Relaxed crystal structures

Lu5Re2C7 (Cmmm), relaxed in r2SCAN:
{"group": "Cmmm", "cell": {"a": 7.893, "b": 14.161, "c": 3.327}, "sites": [["Lu", "2a", 0, 0, 0], ["Lu", "8q", 0.2072, 0.3706, 0.5], ["Re", "4i", 0, 0.2158, 0], ["C", "2b", 0.5, 0, 0], ["C", "4e", 0.25, 0.25, 0], ["C", "4g", 0.3289, 0, 0], ["C", "4j", 0, 0.1227, 0.5]]}

Lu2Ni5C3 (P4/mbm), relaxed in r2SCAN:
{"group": "P4/mbm", "cell": {"a": 8.118, "c": 3.737}, "sites": [["Lu", "4g", 0.1556, 0.6556, 0], ["Ni", "2a", 0, 0, 0], ["Ni", "8j", 0.2117, 0.9206, 0.5], ["C", "2b", 0, 0, 0.5], ["C", "4h", 0.4406, 0.9406, 0.5]]}

LuUC2 (R-3m), relaxed in r2SCAN:
{"group": "R-3m", "cell": {"a": 3.536, "c": 17.023}, "sites": [["U", "3a", 0, 0, 0], ["Lu", "3b", 0, 0, 0.5], ["C", "6c", 0, 0, 0.2567]]}

LuUC2 (R-3m), relaxed in PBEsol:
{"group": "R-3m", "cell": {"a": 3.504, "c": 16.585}, "sites": [["U", "3a", 0, 0, 0], ["Lu", "3b", 0, 0, 0.5], ["C", "6c", 0, 0, 0.2585]]}

LuYSnC (P63mc), relaxed in r2SCAN:
{"group": "P6_3mc", "cell": {"a": 3.579, "c": 15.494}, "sites": [["Lu", "2b", "1/3", "2/3", 0.079], ["Y", "2b", "1/3", "2/3", 0.4095], ["Sn", "2b", "1/3", "2/3", 0.7417], ["C", "2a", 0, 0, -0.0027]]}

Lu3ThSn2C2 (P3m1), relaxed in PBEsol:
{"group": "P3m1", "cell": {"a": 3.509, "c": 15.673}, "sites": [["C", "1a", 0, 0, 0], ["Lu", "1b", "1/3", "2/3", 0.0813], ["Sn", "1c", "2/3", "1/3", 0.2431], ["Th", "1b", "1/3", "2/3", 0.4206], ["C", "1a", 0, 0, 0.5171], ["Lu", "1c", "2/3", "1/3", 0.5981], ["Sn", "1b", "1/3", "2/3", 0.758], ["Lu", "1c", "2/3", "1/3", 0.9187]]}

Lu3YSn2C2 (P3m1), relaxed in r2SCAN:
{"group": "P3m1", "cell": {"a": 3.555, "c": 15.359}, "sites": [["C", "1a", 0, 0, 0], ["Lu", "1b", "1/3", "2/3", 0.0832], ["Sn", "1c", "2/3", "1/3", 0.2473], ["Y", "1b", "1/3", "2/3", 0.417], ["C", "1a", 0, 0, 0.5056], ["Lu", "1c", "2/3", "1/3", 0.5884], ["Sn", "1b", "1/3", "2/3", 0.7526], ["Lu", "1c", "2/3", "1/3", 0.9166]]}
